Relaxed point defects in NbTe2I2 (C2/m)

Each is one defect in a periodic cell, named by the atoms that it adds and removes. Nearby atoms may have rearranged, and its site needn't be the most stable one. Unless it was free, the lattice is the bulk crystal's, which may come from another functional.

One interstitial Te atom (I20Nb10Te21, charge +1, atomic moments summing to 0.8 μB), loosely relaxed in r2SCAN+rVV10:
51
Lattice="-7.8853 6.336 -7.1525 -7.8853 -6.336 -7.1525 -10.3335 0 7.18" pbc="T T T"
Te -16.291 0.505 -11.828
Te -14.293 -1.362 -11.55
Te -18.791 -0.017 -9.598
Te -11.436 0.167 -9.553
I -12.829 -3.625 -8.847
I -12.817 3.767 -8.774
Te -21.01 -0.057 -8.13
Te -13.693 0.148 -8.119
Nb -7.918 -4.585 -7.153
Nb -18.819 -1.561 -7.195
Nb -11.569 -1.442 -7.204
Nb -18.831 1.516 -7.192
Nb -11.521 1.648 -7.121
Nb -8.005 4.921 -6.919
Te -23.837 0.221 -6.489
Te -16.646 -0.011 -6.263
Te -9.366 0.034 -6.279
I -6.469 2.074 -5.674
I -13.867 -2.592 -5.579
I -6.524 -2.483 -5.579
I -17.491 -3.671 -5.531
I -10.275 -3.485 -5.513
I -13.818 2.715 -5.493
I -17.466 3.656 -5.51
I -10.155 3.656 -5.367
Te -18.857 -0.021 -4.788
Te -11.548 0.038 -4.769
Te -14.364 -0.079 -2.539
Te -7.175 -0.001 -2.401
I -15.903 -3.742 -1.658
I -8.607 -3.643 -1.657
I -12.263 -2.793 -1.749
I -19.54 -2.572 -1.665
I -12.195 2.671 -1.726
I -8.58 3.69 -1.684
I -15.858 3.594 -1.624
I -19.523 2.845 -1.507
Te -16.615 -0.068 -1.154
Te -9.442 0.016 -1.02
Te -2.227 0.153 -0.822
Nb -14.456 -1.589 -0.102
Nb -14.44 1.444 -0.115
Nb -7.285 -1.522 0
Nb -7.288 1.57 -0.022
Te -12.207 -0.083 0.745
Te -5.12 0.027 0.979
I -13.218 -3.683 1.614
I -13.274 3.628 1.626
Te -14.343 -0.063 2.307
Te -7.375 0.04 2.381
Te -10.329 -0.016 4.909

One interstitial Te atom (I20Nb10Te21, charge -1, atomic moments summing to 0.8 μB), relaxed in r2SCAN+rVV10:
51
Lattice="-7.8853 6.336 -7.1525 -7.8853 -6.336 -7.1525 -10.3335 0 7.18" pbc="T T T"
Te -15.831 0.025 -11.911
Te -18.792 0.026 -9.539
Te -11.486 0.022 -9.543
I -12.851 -3.647 -8.796
I -12.848 3.701 -8.793
Te -21.006 0.031 -8.062
Te -13.717 0.034 -8.096
Nb -7.908 -4.742 -7.148
Nb -18.815 -1.518 -7.144
Nb -11.541 -1.52 -7.149
Nb -18.81 1.58 -7.147
Nb -11.534 1.576 -7.149
Nb -7.897 4.794 -7.15
Te -23.925 0.031 -6.164
Te -16.632 0.026 -6.2
Te -9.344 0.022 -6.23
I -17.508 -3.645 -5.501
I -6.598 -2.692 -5.522
I -13.854 -2.627 -5.5
I -13.837 2.694 -5.507
I -6.579 2.733 -5.524
I -10.194 3.648 -5.454
I -17.498 3.707 -5.503
I -10.201 -3.58 -5.449
Te -18.863 0.039 -4.752
Te -11.559 0.032 -4.757
Te -14.522 0.032 -2.382
Te -7.197 0.034 -2.408
I -12.259 -2.692 -1.699
I -12.278 2.756 -1.695
I -15.872 -3.59 -1.62
I -8.612 -3.647 -1.641
I -19.557 -2.654 -1.612
I -19.562 2.715 -1.623
I -15.876 3.657 -1.615
I -8.626 3.701 -1.635
Te -9.509 0.033 -0.987
Te -16.759 0.023 -0.945
Te -2.291 0.016 -0.647
Nb -14.556 -1.54 0.007
Nb -7.287 -1.483 0.003
Nb -7.292 1.546 0.009
Nb -14.567 1.597 0.01
Te -12.288 0.036 0.659
Te -5.07 0.03 1.002
I -13.236 -3.615 1.662
I -13.246 3.691 1.657
Te -15.026 0.01 2.3
Te -7.384 0.028 2.42
Te -12.454 0.076 3.596
Te -9.885 0.037 4.893

One interstitial I atom (I21Nb10Te20, charge +1), relaxed in r2SCAN+rVV10:
51
Lattice="-7.8853 6.336 -7.1525 -7.8853 -6.336 -7.1525 -10.3335 0 7.18" pbc="T T T"
Te -15.626 -0.095 -11.771
Te -18.654 0.079 -9.699
Te -11.374 -0.049 -9.386
I -12.84 -3.631 -8.651
I -12.784 3.695 -8.723
Te -20.944 0.076 -8.363
I -9.026 -2.541 -8.163
Te -13.65 0.026 -8.022
Nb -18.742 -1.523 -7.376
Nb -18.792 1.582 -7.271
Nb -7.861 4.779 -7.081
Nb -11.517 1.579 -7.037
Nb -7.836 -4.811 -6.944
Nb -11.55 -1.531 -6.931
Te -16.65 0.039 -6.276
Te -23.844 -0.008 -6.197
Te -9.356 0.078 -5.959
I -17.458 -3.637 -5.677
I -6.489 2.629 -5.566
I -17.506 3.696 -5.573
I -13.889 2.671 -5.487
I -6.425 -2.651 -5.392
I -13.882 -2.647 -5.422
I -10.17 3.706 -5.406
I -10.175 -3.692 -5.22
Te -18.926 -0.044 -4.917
Te -11.642 0.067 -4.616
I -20.298 -3.326 -3.561
Te -14.655 -0.102 -2.528
Te -7.088 0.002 -2.397
I -12.226 2.658 -1.936
I -15.996 3.691 -1.774
I -8.538 -3.663 -1.671
I -12.242 -2.63 -1.747
I -8.528 3.679 -1.73
I -15.927 -3.701 -1.588
I -19.563 2.681 -1.531
Te -9.391 -0.001 -1.074
Te -16.781 -0.016 -0.938
Te -2.182 0.032 -0.701
Nb -14.58 1.544 -0.218
Nb -14.543 -1.553 -0.068
Nb -7.264 -1.543 -0.004
Nb -7.26 1.545 -0.005
Te -12.349 0.056 0.695
I -13.382 3.815 1.018
Te -5.131 -0.012 1.059
I -13.191 -3.66 1.546
Te -14.499 0.101 2.259
Te -7.43 0.004 2.386
Te -10.367 0.083 4.911

One interstitial I atom (I21Nb10Te20, charge -1), relaxed in r2SCAN+rVV10:
51
Lattice="-7.8853 6.336 -7.1525 -7.8853 -6.336 -7.1525 -10.3335 0 7.18" pbc="T T T"
Te -15.835 -0.099 -11.823
Te -11.463 -0.105 -9.49
Te -18.31 -0.074 -9.292
I -12.844 -3.705 -8.794
I -12.807 3.529 -8.812
Te -13.675 -0.09 -8.011
Te -21.016 -0.093 -7.624
Nb -7.854 -4.908 -7.08
Nb -11.49 -1.646 -7.092
Nb -11.484 1.457 -7.102
Nb -7.847 4.723 -7.087
Nb -18.762 -1.654 -7.015
Nb -18.761 1.452 -7.002
Te -9.305 -0.096 -6.167
Te -23.865 -0.091 -6.054
Te -16.563 -0.094 -6.071
I -10.186 -3.779 -5.445
I -17.453 -3.719 -5.429
I -13.792 -2.789 -5.433
I -6.528 -2.736 -5.444
I -13.791 2.612 -5.446
I -6.515 2.568 -5.445
I -17.48 3.521 -5.418
I -10.179 3.584 -5.449
I -21.102 2.62 -5.317
Te -11.53 -0.083 -4.706
Te -18.78 -0.107 -4.605
I -13.029 6.247 -3.471
Te -7.227 -0.084 -2.371
Te -14.454 -0.107 -2.288
I -8.533 -3.714 -1.562
I -19.489 2.557 -1.554
I -8.56 3.532 -1.559
I -15.844 -3.776 -1.541
I -19.506 -2.755 -1.547
I -12.221 -2.81 -1.54
I -12.213 2.584 -1.547
I -15.838 3.609 -1.542
Te -16.702 -0.087 -0.862
Te -9.457 -0.104 -0.927
Te -2.174 -0.094 -0.922
Nb -7.252 -1.641 0.025
Nb -7.266 1.462 0.032
Nb -14.532 -1.644 0.107
Nb -14.53 1.462 0.093
Te -5.004 -0.086 0.676
Te -12.341 -0.092 1.016
I -13.188 3.508 1.813
Te -7.727 -0.111 2.307
Te -14.56 -0.074 2.486
Te -10.208 -0.087 4.837

One interstitial I atom (I21Nb10Te20, charge -3), loosely relaxed in r2SCAN+rVV10:
51
Lattice="-7.8853 6.336 -7.1525 -7.8853 -6.336 -7.1525 -10.3335 0 7.18" pbc="T T T"
Te -15.821 -0.097 -11.825
Te -11.4 -0.1 -9.485
Te -18.281 -0.084 -9.303
I -12.832 -3.69 -8.818
I -12.807 3.505 -8.828
Te -13.751 -0.077 -8.041
Te -20.98 -0.097 -7.605
Nb -7.851 -4.913 -7.084
Nb -11.525 -1.624 -7.114
Nb -11.502 1.436 -7.123
Nb -7.838 4.725 -7.093
Nb -18.72 -1.624 -6.996
Nb -18.722 1.437 -6.995
Te -23.852 -0.09 -6.065
Te -16.451 -0.09 -6.114
Te -9.307 -0.106 -6.148
I -10.204 -3.784 -5.458
I -13.806 -2.827 -5.452
I -13.781 2.644 -5.459
I -10.179 3.59 -5.465
I -17.456 -3.689 -5.402
I -6.55 -2.762 -5.443
I -6.521 2.575 -5.447
I -17.462 3.499 -5.4
I -21.113 2.634 -5.308
Te -11.598 -0.086 -4.723
Te -18.769 -0.087 -4.611
I -13.005 6.232 -3.489
Te -7.256 -0.105 -2.367
Te -14.407 -0.106 -2.267
I -8.556 -3.686 -1.572
I -19.469 2.574 -1.558
I -8.549 3.513 -1.572
I -15.843 -3.775 -1.53
I -19.5 -2.76 -1.546
I -12.226 -2.822 -1.523
I -12.227 2.65 -1.528
I -15.805 3.601 -1.535
Te -16.71 -0.087 -0.864
Te -9.571 -0.101 -0.862
Te -2.171 -0.096 -0.931
Nb -7.299 -1.621 0.021
Nb -7.301 1.435 0.017
Nb -14.516 -1.627 0.131
Nb -14.502 1.434 0.123
Te -5.038 -0.091 0.625
Te -12.275 -0.105 1.061
I -13.195 3.499 1.826
Te -7.732 -0.099 2.33
Te -14.635 -0.088 2.492
Te -10.202 -0.09 4.827

Nb in place of one Te atom (I20Nb11Te19, charge +1, atomic moments summing to 1.5 μB), loosely relaxed in r2SCAN+rVV10:
50
Lattice="-7.8853 6.336 -7.1525 -7.8853 -6.336 -7.1525 -10.3335 0 7.18" pbc="T T T"
Nb -17.708 -0.003 -12.758
Te -14.938 0 -12.278
Te -18.46 -0.007 -9.625
Te -11.517 -0.003 -9.581
I -12.774 -3.646 -8.796
I -12.779 3.646 -8.786
Te -20.808 0.001 -8.304
Te -13.71 -0.005 -8.084
Nb -8.083 -4.721 -7.166
Nb -18.69 -1.561 -7.213
Nb -11.527 -1.526 -7.173
Nb -11.535 1.524 -7.174
Nb -18.687 1.559 -7.218
Nb -8.075 4.716 -7.163
Te -9.307 0.004 -6.263
Te -16.53 -0.005 -6.229
I -6.506 2.643 -5.555
I -17.406 -3.659 -5.471
I -6.494 -2.659 -5.542
I -13.765 -2.639 -5.464
I -13.77 2.64 -5.462
I -17.411 3.655 -5.465
I -10.033 3.518 -5.351
I -10.031 -3.526 -5.346
Te -18.788 0.002 -4.845
Te -11.504 0.004 -4.753
Te -14.461 -0.002 -2.391
Te -7.116 -0.002 -2.334
I -19.525 -2.606 -1.656
I -12.149 -2.626 -1.655
I -12.158 2.63 -1.66
I -8.488 -3.609 -1.616
I -19.521 2.592 -1.648
I -8.494 3.603 -1.616
I -15.781 -3.846 -1.509
I -15.783 3.847 -1.505
Te -2.48 -0.005 -1.1
Te -16.685 -0.002 -0.958
Te -9.318 0.001 -0.846
Nb -14.507 -1.573 -0.007
Nb -14.508 1.568 -0.008
Nb -7.144 -1.548 0.069
Nb -7.143 1.546 0.068
Te -12.342 -0.001 0.951
Te -4.917 -0.003 1.034
I -13.208 -3.786 1.562
I -13.209 3.791 1.571
Te -14.59 0 2.373
Te -7.27 0.003 2.47
Te -10.217 -0.004 4.891

Nb in place of one Te atom (I20Nb11Te19, charge +3), loosely relaxed in r2SCAN+rVV10:
50
Lattice="-7.8853 6.336 -7.1525 -7.8853 -6.336 -7.1525 -10.3335 0 7.18" pbc="T T T"
Te -14.35 0.005 -12.983
Te -18.94 -0.004 -9.395
Te -11.702 -0.006 -9.411
I -12.908 -3.7 -8.628
I -12.899 3.703 -8.618
Nb -23.951 -0.005 -8.538
Te -21.136 -0.002 -7.818
Te -13.764 -0.005 -7.753
Nb -18.898 -1.553 -6.988
Nb -11.544 -1.565 -7.012
Nb -18.902 1.553 -6.987
Nb -11.555 1.568 -7.012
Te -9.318 0.001 -6.21
Te -16.751 -0.001 -6.017
I -6.602 -2.662 -5.683
I -6.6 2.674 -5.68
I -10.003 -3.924 -5.495
I -10.007 3.913 -5.506
I -17.545 -3.634 -5.344
I -13.752 -2.697 -5.29
I -13.773 2.689 -5.289
I -17.546 3.638 -5.343
Te -18.993 0.003 -4.594
Te -11.443 0.012 -4.613
Te -14.403 -0.009 -2.338
Te -7.292 0 -2.178
I -15.903 3.551 -1.852
I -15.906 -3.558 -1.839
I -19.646 -2.571 -1.649
I -19.641 2.57 -1.649
I -8.659 -3.719 -1.484
I -12.262 -2.667 -1.489
I -12.271 2.666 -1.49
I -8.655 3.72 -1.482
Te -16.718 -0.004 -1.019
Te -2.071 0.01 -0.854
Te -9.49 0.003 -0.705
Nb -18.125 -4.6 -0.357
Nb -18.118 4.592 -0.357
Nb -14.552 -1.536 0.072
Nb -14.558 1.533 0.068
Nb -7.322 -1.574 0.213
Nb -7.317 1.572 0.213
Te -12.452 0.001 1.11
Te -5.152 -0.008 1.156
I -13.366 -3.664 1.781
I -13.356 3.657 1.784
Te -14.743 0.003 2.478
Te -7.385 0.003 2.632
Te -10.528 -0.007 4.304

Nb in place of one Te atom (I20Nb11Te19, charge -1, atomic moments summing to 1.5 μB), loosely relaxed in r2SCAN+rVV10:
50
Lattice="-7.8853 6.336 -7.1525 -7.8853 -6.336 -7.1525 -10.3335 0 7.18" pbc="T T T"
Te -14.687 -0.002 -12.688
Te -18.777 -0.009 -9.4
Te -11.685 -0.006 -9.433
I -12.888 -3.612 -8.73
I -12.885 3.599 -8.723
Nb -23.943 -0.006 -7.989
Te -21.138 -0.003 -7.773
Te -13.769 -0.009 -7.803
Nb -18.875 -1.552 -7.02
Nb -11.539 -1.561 -7.036
Nb -18.873 1.542 -7.02
Nb -11.542 1.547 -7.034
Te -9.327 -0.004 -6.193
Te -16.716 -0.005 -6.053
I -6.585 -2.614 -5.59
I -6.586 2.615 -5.592
I -10.078 -3.757 -5.459
I -10.081 3.74 -5.451
I -17.493 -3.647 -5.397
I -17.498 3.644 -5.401
I -13.767 -2.708 -5.331
I -13.771 2.701 -5.333
Te -18.959 -0.004 -4.623
Te -11.473 -0.005 -4.632
Te -14.433 -0.006 -2.326
Te -7.193 -0.003 -2.266
I -15.926 -3.629 -1.677
I -19.65 -2.567 -1.659
I -19.654 2.562 -1.661
I -15.923 3.616 -1.678
I -8.619 -3.697 -1.521
I -12.256 -2.678 -1.52
I -12.257 2.665 -1.528
I -8.62 3.69 -1.509
Te -2.43 -0.006 -0.972
Te -16.711 -0.006 -0.95
Te -9.401 -0.009 -0.772
Nb -18.377 -4.75 -0.31
Nb -18.376 4.742 -0.307
Nb -14.547 -1.538 0.092
Nb -7.188 -1.529 0.139
Nb -14.55 1.531 0.091
Nb -7.195 1.519 0.142
Te -4.905 0.001 0.987
Te -12.383 -0.004 1.063
I -13.309 -3.635 1.798
I -13.315 3.631 1.809
Te -14.643 0.001 2.484
Te -7.284 -0.006 2.523
Te -10.195 -0.009 4.478

Nb in place of one Te atom (I20Nb11Te19, charge -3, atomic moments summing to 1.2 μB), loosely relaxed in r2SCAN+rVV10:
50
Lattice="-7.8853 6.336 -7.1525 -7.8853 -6.336 -7.1525 -10.3335 0 7.18" pbc="T T T"
Te -14.566 0.008 -12.709
Te -18.755 -0.009 -9.403
Te -11.613 -0.007 -9.368
I -12.891 -3.577 -8.711
I -12.893 3.569 -8.701
Nb -23.943 -0.013 -8.036
Te -21.14 -0.006 -7.791
Te -13.721 -0.004 -7.755
Nb -18.88 -1.546 -7.024
Nb -11.486 -1.546 -6.973
Nb -18.888 1.54 -7.022
Nb -11.484 1.536 -6.976
Te -9.222 0.001 -6.172
Te -16.714 -0.001 -6.051
I -6.563 -2.639 -5.551
I -6.575 2.625 -5.575
I -10.077 -3.78 -5.401
I -17.505 -3.647 -5.401
I -17.512 3.643 -5.404
I -10.076 3.754 -5.391
I -13.776 -2.733 -5.31
I -13.773 2.727 -5.319
Te -18.967 -0.002 -4.623
Te -11.501 0.001 -4.576
Te -14.435 -0.009 -2.371
Te -7.165 -0.003 -2.27
I -15.937 -3.606 -1.686
I -15.936 3.586 -1.704
I -19.678 -2.626 -1.647
I -19.671 2.615 -1.649
I -8.614 -3.703 -1.503
I -12.256 -2.695 -1.548
I -12.242 2.68 -1.548
I -8.608 3.697 -1.495
Te -2.51 -0.007 -1.057
Te -16.836 -0.002 -0.928
Te -9.386 -0.005 -0.783
Nb -18.407 -4.878 -0.303
Nb -18.405 4.868 -0.292
Nb -14.608 -1.521 0.046
Nb -14.605 1.516 0.042
Nb -7.172 -1.523 0.14
Nb -7.173 1.515 0.142
Te -4.866 -0.003 0.939
Te -12.417 -0.006 0.994
I -13.333 -3.632 1.781
I -13.321 3.627 1.778
Te -14.669 0.006 2.439
Te -7.285 -0.002 2.516
Te -10.225 -0.012 4.452

Nb in place of one Te atom (I20Nb11Te19, charge +2, atomic moments summing to 0.8 μB), loosely relaxed in r2SCAN+rVV10:
50
Lattice="-7.8853 6.336 -7.1525 -7.8853 -6.336 -7.1525 -10.3335 0 7.18" pbc="T T T"
Te -18.924 -0.006 -9.404
Te -11.694 -0.004 -9.394
I -12.911 -3.705 -8.619
I -12.904 3.7 -8.612
Nb -23.918 -0.003 -8.544
Te -21.126 -0.004 -7.829
Te -13.758 -0.003 -7.738
Nb -18.896 -1.553 -6.992
Nb -11.54 -1.571 -6.999
Nb -18.904 1.553 -6.994
Nb -11.545 1.572 -6.999
Te -9.33 0.003 -6.194
Te -16.75 0.003 -6.024
Te -24.559 0.005 -5.83
I -6.608 -2.665 -5.661
I -6.603 2.676 -5.666
I -10.02 -3.918 -5.477
I -10.034 3.922 -5.477
I -17.546 3.637 -5.352
I -17.544 -3.636 -5.347
I -13.767 -2.699 -5.284
I -13.786 2.686 -5.289
Te -18.989 0.002 -4.597
Te -11.455 0.004 -4.599
Te -14.426 -0.009 -2.34
Te -7.29 -0.001 -2.18
I -15.919 -3.555 -1.836
I -15.92 3.55 -1.845
I -19.646 -2.572 -1.63
I -19.638 2.572 -1.643
I -8.652 -3.715 -1.486
I -12.268 -2.67 -1.499
I -12.273 2.671 -1.497
I -8.655 3.714 -1.481
Te -16.727 -0.005 -0.999
Te -2.1 0.005 -0.93
Te -9.493 0.004 -0.713
Nb -18.137 -4.674 -0.352
Nb -18.133 4.671 -0.348
Nb -14.568 -1.539 0.07
Nb -14.573 1.535 0.064
Nb -7.324 -1.571 0.211
Nb -7.319 1.568 0.213
Te -12.457 0.001 1.088
Te -5.149 -0.009 1.146
I -13.352 -3.663 1.777
I -13.348 3.657 1.777
Te -14.737 0.002 2.469
Te -7.375 0.002 2.635
Te -10.521 -0.001 4.296

Nb in place of one Te atom (I20Nb11Te19, charge -2, atomic moments summing to 0.6 μB), loosely relaxed in r2SCAN+rVV10:
50
Lattice="-7.8853 6.336 -7.1525 -7.8853 -6.336 -7.1525 -10.3335 0 7.18" pbc="T T T"
Te -18.907 -0.006 -9.39
Te -11.636 -0.007 -9.321
I -12.909 -3.589 -8.624
I -12.916 3.58 -8.614
Nb -23.889 -0.009 -8.53
Te -21.126 -0.004 -7.805
Te -13.702 -0.003 -7.655
Nb -18.902 -1.556 -6.981
Nb -18.9 1.548 -6.985
Nb -11.459 -1.551 -6.93
Nb -11.453 1.541 -6.932
Te -9.185 -0.006 -6.17
Te -16.743 -0.003 -6.022
Te -24.556 -0.003 -5.861
I -6.587 -2.697 -5.653
I -6.579 2.7 -5.663
I -10.023 -3.804 -5.402
I -17.533 -3.627 -5.352
I -17.549 3.623 -5.351
I -10.03 3.801 -5.387
I -13.759 -2.719 -5.238
I -13.753 2.72 -5.24
Te -18.989 0.001 -4.587
Te -11.431 -0.003 -4.535
Te -14.424 -0.012 -2.389
Te -7.16 -0.003 -2.148
I -15.96 -3.542 -1.819
I -15.961 3.522 -1.83
I -19.686 2.616 -1.661
I -19.693 -2.633 -1.644
I -8.624 -3.735 -1.457
I -12.25 -2.682 -1.504
I -12.241 2.664 -1.504
I -8.636 3.717 -1.452
Te -16.853 -0.007 -0.978
Te -2.459 -0.006 -0.996
Te -9.377 -0.003 -0.672
Nb -18.287 -4.875 -0.416
Nb -18.29 4.863 -0.414
Nb -14.632 -1.521 0.019
Nb -14.631 1.511 0.013
Nb -7.181 -1.537 0.256
Nb -7.182 1.532 0.257
Te -12.478 -0.005 1.03
Te -4.875 -0.005 1.039
I -13.347 -3.641 1.761
I -13.354 3.628 1.767
Te -14.762 0.003 2.422
Te -7.328 -0.002 2.656
Te -10.421 -0.008 4.319

Nb in place of one I atom (I19Nb11Te20, charge +2), loosely relaxed in r2SCAN+rVV10:
50
Lattice="-7.8853 6.336 -7.1525 -7.8853 -6.336 -7.1525 -10.3335 0 7.18" pbc="T T T"
Te -15.667 -0.065 -11.924
Te -18.619 0.082 -9.552
Te -11.51 0.061 -9.514
I -12.843 -3.658 -8.721
I -12.795 3.674 -8.614
Te -20.893 0.08 -8.183
Te -13.649 -0.006 -7.941
Nb -18.741 -1.484 -7.147
Nb -11.421 -1.52 -7.142
Nb -11.457 1.539 -7.071
Nb -18.736 1.613 -7.138
Te -23.851 -0.026 -6.305
Te -16.596 0.05 -6.128
Te -9.072 0.195 -6.127
I -9.651 -3.424 -5.528
I -6.274 2.561 -5.493
I -17.465 -3.634 -5.434
I -13.645 -2.67 -5.404
I -13.746 2.656 -5.352
I -10.05 3.607 -5.407
I -17.494 3.743 -5.432
Te -5.912 -2.087 -4.986
Te -18.865 0.062 -4.751
Te -11.403 -0.095 -4.715
Te -14.4 -0.017 -2.509
Te -7.207 0.021 -2.277
I -19.707 -2.801 -1.843
I -15.861 3.75 -1.728
I -8.532 -3.611 -1.573
I -19.503 2.604 -1.617
I -12.138 2.616 -1.614
I -8.538 3.717 -1.559
I -16.141 -3.517 -1.548
I -12.186 -2.504 -1.543
Te -16.711 0.208 -1.104
Te -2.215 -0.188 -0.806
Te -9.413 0.034 -0.773
Nb -14.45 1.642 -0.152
Nb -18.226 -4.958 -0.064
Nb -14.449 -1.395 -0.041
Nb -18.144 4.671 0.023
Nb -7.233 -1.517 0.14
Nb -7.227 1.584 0.115
Nb -17.834 -1.977 0.182
Te -5.051 0.037 1.089
I -13.196 3.813 1.538
I -13.208 -3.614 1.618
Te -13.126 0.163 1.644
Te -7.294 0.069 2.521
Te -10.438 -0.169 4.737

Nb in place of one I atom (I19Nb11Te20, charge -2, atomic moments summing to 1.5 μB), loosely relaxed in r2SCAN+rVV10:
50
Lattice="-7.8853 6.336 -7.1525 -7.8853 -6.336 -7.1525 -10.3335 0 7.18" pbc="T T T"
Te -15.82 -0.068 -11.985
Te -18.595 0.044 -9.522
Te -11.523 0.02 -9.508
I -12.858 -3.639 -8.713
I -12.852 3.662 -8.608
Te -20.914 0.054 -8.162
Te -13.76 0.002 -7.924
Nb -18.734 -1.483 -7.109
Nb -11.474 -1.464 -7.111
Nb -11.494 1.513 -7.096
Nb -18.73 1.568 -7.107
Te -9.057 0.138 -6.325
Te -23.898 -0.011 -6.245
Te -16.536 0.028 -6.088
I -9.672 -3.395 -5.533
I -6.277 2.505 -5.516
I -10.062 3.565 -5.461
I -17.457 -3.59 -5.358
I -13.647 -2.714 -5.359
I -17.501 3.675 -5.381
I -13.77 2.687 -5.331
Te -5.769 -1.776 -4.955
Te -18.904 0.042 -4.739
Te -11.455 -0.028 -4.693
Te -14.34 -0.005 -2.566
Te -7.28 0.025 -2.213
I -19.637 -2.786 -1.86
I -19.606 2.695 -1.712
I -15.861 3.724 -1.723
I -12.137 -2.557 -1.561
I -12.128 2.648 -1.634
I -16.024 -3.559 -1.517
I -8.54 -3.592 -1.515
I -8.533 3.673 -1.511
Te -16.794 0.177 -1.196
Te -2.323 -0.114 -0.882
Te -9.429 0.042 -0.613
Nb -14.459 1.582 -0.182
Nb -18.264 -4.949 -0.131
Nb -14.479 -1.388 -0.08
Nb -18.21 4.708 -0.04
Nb -17.734 -2.024 0.215
Nb -7.206 -1.501 0.211
Nb -7.182 1.545 0.203
Te -4.92 0.01 1.083
Te -12.9 0.154 1.447
I -13.217 3.796 1.543
I -13.221 -3.648 1.6
Te -7.291 0.051 2.605
Te -10.309 -0.125 4.701

Nb in place of one I atom (I19Nb11Te20, charge -4, atomic moments summing to 1.4 μB), loosely relaxed in r2SCAN+rVV10:
50
Lattice="-7.8853 6.336 -7.1525 -7.8853 -6.336 -7.1525 -10.3335 0 7.18" pbc="T T T"
Te -15.852 -0.055 -11.992
Te -18.575 0.042 -9.498
Te -11.482 0.019 -9.502
I -12.847 -3.616 -8.692
I -12.89 3.646 -8.626
Te -20.884 0.05 -8.13
Te -13.836 0.032 -7.913
Nb -18.711 -1.475 -7.07
Nb -11.522 -1.428 -7.085
Nb -11.518 1.507 -7.102
Nb -18.722 1.564 -7.064
Te -9.057 0.094 -6.36
Te -23.947 -0.024 -6.283
Te -16.48 0.039 -6.086
I -9.664 -3.37 -5.53
I -6.267 2.452 -5.506
I -10.056 3.543 -5.46
I -17.442 -3.544 -5.304
I -13.634 -2.73 -5.314
I -13.785 2.708 -5.306
I -17.52 3.645 -5.32
Te -5.78 -1.641 -4.879
Te -18.919 0.047 -4.703
Te -11.499 0.013 -4.678
Te -14.342 -0.017 -2.554
Te -7.301 0.024 -2.156
I -19.609 -2.77 -1.838
I -19.624 2.742 -1.746
I -15.856 3.705 -1.688
I -15.961 -3.565 -1.556
I -12.104 2.65 -1.614
I -8.55 -3.569 -1.482
I -12.143 -2.569 -1.521
I -8.542 3.646 -1.479
Te -16.841 0.207 -1.223
Te -2.431 -0.073 -0.845
Te -9.441 0.046 -0.525
Nb -18.296 -4.956 -0.174
Nb -14.461 1.541 -0.172
Nb -18.282 4.752 -0.078
Nb -14.603 -1.443 -0.041
Nb -17.615 -2.031 0.174
Nb -7.181 -1.477 0.271
Nb -7.159 1.525 0.266
Te -4.84 0.023 1.107
Te -12.89 0.106 1.425
I -13.297 -3.69 1.625
I -13.224 3.767 1.561
Te -7.347 0.037 2.665
Te -10.283 -0.12 4.652

Nb in place of one I atom (I19Nb11Te20, charge +1, atomic moments summing to 0.9 μB), loosely relaxed in r2SCAN+rVV10:
50
Lattice="-7.8853 6.336 -7.1525 -7.8853 -6.336 -7.1525 -10.3335 0 7.18" pbc="T T T"
Te -15.7 -0.069 -11.92
Te -18.626 0.074 -9.547
Te -11.485 0.058 -9.517
I -12.845 -3.655 -8.736
I -12.815 3.689 -8.618
Te -20.892 0.083 -8.167
Te -13.639 -0.001 -7.961
Nb -18.744 -1.489 -7.143
Nb -11.413 -1.511 -7.143
Nb -11.453 1.548 -7.082
Nb -18.73 1.606 -7.128
Te -23.859 -0.009 -6.265
Te -16.58 0.038 -6.14
Te -9.068 0.204 -6.121
I -9.688 -3.43 -5.543
I -6.276 2.549 -5.493
I -17.449 -3.625 -5.423
I -13.65 -2.672 -5.413
I -13.76 2.667 -5.368
I -10.065 3.621 -5.414
I -17.481 3.732 -5.408
Te -5.871 -2.076 -5.001
Te -11.432 -0.072 -4.723
Te -18.837 0.053 -4.746
Te -14.411 -0.024 -2.507
Te -7.234 0.02 -2.282
I -19.692 -2.811 -1.868
I -15.861 3.738 -1.714
I -8.537 -3.613 -1.577
I -19.544 2.643 -1.64
I -12.137 2.61 -1.615
I -8.545 3.706 -1.562
I -16.098 -3.533 -1.521
I -12.189 -2.514 -1.539
Te -16.755 0.226 -1.141
Te -2.206 -0.173 -0.837
Te -9.42 0.041 -0.747
Nb -18.227 -4.956 -0.054
Nb -14.442 1.605 -0.137
Nb -14.477 -1.407 -0.008
Nb -18.142 4.674 0.03
Nb -7.233 -1.516 0.137
Nb -7.221 1.582 0.11
Nb -17.852 -1.947 0.167
Te -5.042 0.032 1.068
I -13.178 -3.648 1.616
I -13.192 3.805 1.557
Te -13.114 0.163 1.663
Te -7.273 0.069 2.521
Te -10.399 -0.168 4.747
